Relaxed structures: Mo(110) on C-ended W2C(110) (ζ-Fe2N structure)

The metal film is strained to fit the substrate, and the learned potential PET-MAD placed it. DFT then relaxed the substrate's upper half and the film's two nearest planes, with the rest of the film rigid.

The substrate's slab alone (12 C and 24 W atoms), relaxed in r2SCAN+rVV10:
36
Lattice="0 -5.1952 0 7.6788 0 0 0 0 29.962" pbc="T T F"
C 3.2 -4.058 5.502
C 7.039 -3.735 5.5
W 5.256 -4.722 5.756
W 1.415 -3.071 5.757
W 6.268 -2.126 6.525
W 2.428 -0.471 6.526
W 0.01 -4.768 7.279
W 3.85 -3.025 7.279
W 1.103 -2.272 8.242
W 4.942 -0.327 8.243
C 3.019 -1.313 8.284
C 6.859 -1.285 8.284
W 2.243 -4.761 9.183
W 6.082 -3.032 9.182
W 3.537 -2.176 10.085
W 7.377 -0.422 10.085
W 4.704 -4.753 11.029
C 2.792 -3.893 11.03
C 6.632 -3.9 11.03
W 0.864 -3.04 11.029
W 5.869 -2.195 12.014
C 0.124 -1.329 11.959
C 3.963 -1.269 11.959
W 2.03 -0.403 12.014
W 7.102 -4.774 12.895
W 3.263 -3.019 12.895
W 0.534 -2.229 13.842
W 4.374 -0.369 13.842
W 1.723 -4.731 14.611
W 5.562 -3.062 14.611
C 3.64 -3.89 14.906
C 7.479 -3.904 14.906
W 3.026 -2.02 15.45
W 6.865 -0.578 15.45
C 4.967 -1.386 15.754
C 1.128 -1.213 15.754

The strained film alone (24 Mo atoms), relaxed in r2SCAN+rVV10:
24
Lattice="0 -5.1952 0 7.6788 0 0 0 0 29.962" pbc="T T F"
Mo 3.691 -5.176 17.971
Mo 6.251 -4.31 17.971
Mo 1.132 -3.444 17.971
Mo 3.691 -2.578 17.971
Mo 6.251 -1.712 17.971
Mo 1.132 -0.846 17.971
Mo 7.532 -5.177 20.179
Mo 2.413 -4.311 20.179
Mo 4.973 -3.445 20.179
Mo 7.532 -2.58 20.179
Mo 2.413 -1.714 20.179
Mo 4.973 -0.848 20.179
Mo 3.692 -5.181 22.464
Mo 6.252 -4.315 22.464
Mo 1.133 -3.449 22.464
Mo 3.692 -2.583 22.464
Mo 6.252 -1.717 22.464
Mo 1.133 -0.851 22.464
Mo 7.532 -5.181 24.687
Mo 2.412 -4.315 24.687
Mo 4.972 -3.449 24.687
Mo 7.532 -2.583 24.687
Mo 2.412 -1.717 24.687
Mo 4.972 -0.851 24.687
